Relaxed structures: P63/mmc Mg(10-10) on P-6m2 ZrTe(10-11)

6 cells of Mg(10-10) on 5 of ZrTe(10-11), with [0001] along [10-1-2]; the film is strained by +0.4% and −3.1% in the plane and +0.8% along its normal. The learned potential PET-MAD placed the film on the substrate, for up to three pairs of terminations. DFT then relaxed up to 6 Å on each side of the interface, with the rest of the substrate held and the rest of the film rigid, and the same atoms of each slab alone.

The interface (Mg60Te25Zr25), relaxed in r2SCAN+rVV10:
110
Lattice="0 10.149 0 -9.4635 -5.0745 0 0 0 38.4" pbc="T T F"
Te -7.573 -1.157 6.966
Te -3.788 -1.157 6.966
Te -5.681 3.917 6.966
Te -1.895 3.917 6.966
Te -0.002 8.992 6.966
Zr -7.571 1.85 7.716
Zr -3.785 1.85 7.716
Zr 0 1.85 7.716
Zr -5.678 6.924 7.716
Zr -1.893 6.924 7.716
Te -5.677 0.879 9.64
Te -1.892 0.879 9.64
Te -7.57 5.954 9.64
Te -3.785 5.954 9.64
Te 0.001 5.954 9.64
Zr -7.57 -1.317 9.952
Zr -3.784 -1.317 9.952
Zr -5.677 3.757 9.952
Zr -1.892 3.757 9.952
Zr 0.001 8.832 9.952
Te -5.678 -2.051 12.114
Te -7.571 3.023 12.114
Te -3.785 3.023 12.114
Te 0 3.023 12.114
Te -1.893 8.098 12.114
Zr -5.678 0.839 12.531
Zr -1.893 0.839 12.531
Zr -7.571 5.913 12.531
Zr -3.785 5.913 12.531
Zr 0 5.913 12.531
Te -7.571 0.09 14.617
Te -3.785 0.089 14.617
Te 0 0.091 14.623
Te -5.678 5.163 14.608
Te -1.892 5.166 14.618
Zr -9.459 -2.097 15.042
Zr -5.676 -2.098 15.04
Zr -7.577 2.976 15.04
Zr -3.782 2.975 15.04
Zr -1.896 8.053 15.041
Te -7.558 -2.873 17.133
Te -5.684 2.206 17.105
Te -1.882 2.201 17.121
Te -3.79 7.278 17.138
Te -0.013 7.279 17.127
Zr -7.587 0.014 17.543
Zr -3.782 0.019 17.543
Zr -5.664 5.063 17.515
Zr -1.911 5.068 17.541
Zr -9.438 5.074 17.554
Mg -5.651 -2.037 19.376
Mg -9.022 -2.102 19.503
Mg -2.222 8.078 19.451
Mg -8.595 2.864 19.745
Mg -2.617 2.85 19.78
Mg -5.603 2.805 19.853
Mg -4.026 5.457 20.238
Mg -7.198 5.453 20.28
Mg -0.85 0.341 20.542
Mg -0.906 5.427 20.483
Mg -7.219 0.274 20.63
Mg -4.02 0.262 20.642
Mg -7.223 -2.293 22.314
Mg -4.03 7.848 22.294
Mg -0.914 2.815 22.418
Mg -0.866 7.881 22.383
Mg -7.186 2.799 22.482
Mg -4.051 2.797 22.496
Mg -8.811 0.249 23.338
Mg -5.622 0.225 23.343
Mg -2.434 0.245 23.34
Mg -8.735 5.339 23.311
Mg -5.614 5.346 23.261
Mg -2.502 5.339 23.299
Mg -8.78 -2.298 25.201
Mg -5.625 -2.298 25.201
Mg -8.78 2.777 25.201
Mg -5.625 2.777 25.201
Mg -2.471 2.777 25.201
Mg -2.471 7.851 25.201
Mg -7.203 0.24 26.116
Mg -4.048 0.24 26.116
Mg -0.894 0.24 26.116
Mg -7.203 5.314 26.116
Mg -4.048 5.314 26.116
Mg -0.894 5.314 26.116
Mg -7.205 -2.297 27.967
Mg -7.205 2.778 27.967
Mg -4.051 2.778 27.967
Mg -0.896 2.778 27.967
Mg -4.051 7.852 27.967
Mg -0.896 7.852 27.967
Mg -8.784 0.238 28.842
Mg -5.629 0.238 28.842
Mg -2.474 0.238 28.842
Mg -8.784 5.313 28.842
Mg -5.629 5.313 28.842
Mg -2.474 5.313 28.842
Mg -8.785 -2.299 30.748
Mg -5.631 -2.299 30.748
Mg -8.785 2.776 30.748
Mg -5.631 2.776 30.748
Mg -2.476 2.776 30.748
Mg -2.476 7.85 30.748
Mg -7.208 0.238 31.557
Mg -4.054 0.238 31.557
Mg -0.899 0.238 31.557
Mg -7.208 5.313 31.557
Mg -4.054 5.313 31.557
Mg -0.899 5.313 31.557

The strained slab of P63/mmc Mg(10-10) alone (Mg60), relaxed in r2SCAN+rVV10:
60
Lattice="0 10.149 0 -9.4635 -5.0745 0 0 0 25.6" pbc="T T F"
Mg -8.774 -2.307 6.875
Mg -5.62 -2.306 6.876
Mg -8.774 2.768 6.877
Mg -5.62 2.768 6.875
Mg -2.465 2.768 6.875
Mg -2.465 7.843 6.876
Mg -7.197 0.231 7.64
Mg -4.042 0.231 7.64
Mg -0.888 0.231 7.64
Mg -7.197 5.305 7.641
Mg -4.042 5.305 7.64
Mg -0.888 5.305 7.64
Mg -7.196 -2.307 9.577
Mg -7.196 2.768 9.578
Mg -4.042 2.768 9.577
Mg -0.887 2.768 9.577
Mg -4.042 7.842 9.578
Mg -0.887 7.842 9.578
Mg -8.774 0.23 10.457
Mg -5.619 0.23 10.457
Mg -2.465 0.23 10.457
Mg -8.774 5.305 10.457
Mg -5.619 5.305 10.457
Mg -2.465 5.305 10.457
Mg -8.773 -2.307 12.342
Mg -5.618 -2.307 12.342
Mg -8.773 2.768 12.342
Mg -5.618 2.768 12.342
Mg -2.464 2.768 12.342
Mg -2.464 7.842 12.342
Mg -7.195 0.23 13.257
Mg -4.041 0.23 13.257
Mg -0.886 0.23 13.257
Mg -7.195 5.305 13.257
Mg -4.041 5.305 13.257
Mg -0.886 5.305 13.257
Mg -7.198 -2.306 15.108
Mg -7.198 2.768 15.108
Mg -4.043 2.768 15.108
Mg -0.889 2.768 15.108
Mg -4.043 7.843 15.108
Mg -0.889 7.843 15.108
Mg -8.776 0.229 15.983
Mg -5.622 0.229 15.983
Mg -2.467 0.229 15.983
Mg -8.776 5.304 15.983
Mg -5.622 5.304 15.983
Mg -2.467 5.304 15.983
Mg -8.778 -2.308 17.889
Mg -5.623 -2.308 17.889
Mg -8.778 2.767 17.889
Mg -5.623 2.766 17.889
Mg -2.469 2.767 17.889
Mg -2.469 7.841 17.889
Mg -7.201 0.229 18.698
Mg -4.046 0.229 18.698
Mg -0.892 0.229 18.698
Mg -7.201 5.304 18.698
Mg -4.046 5.304 18.698
Mg -0.892 5.304 18.698
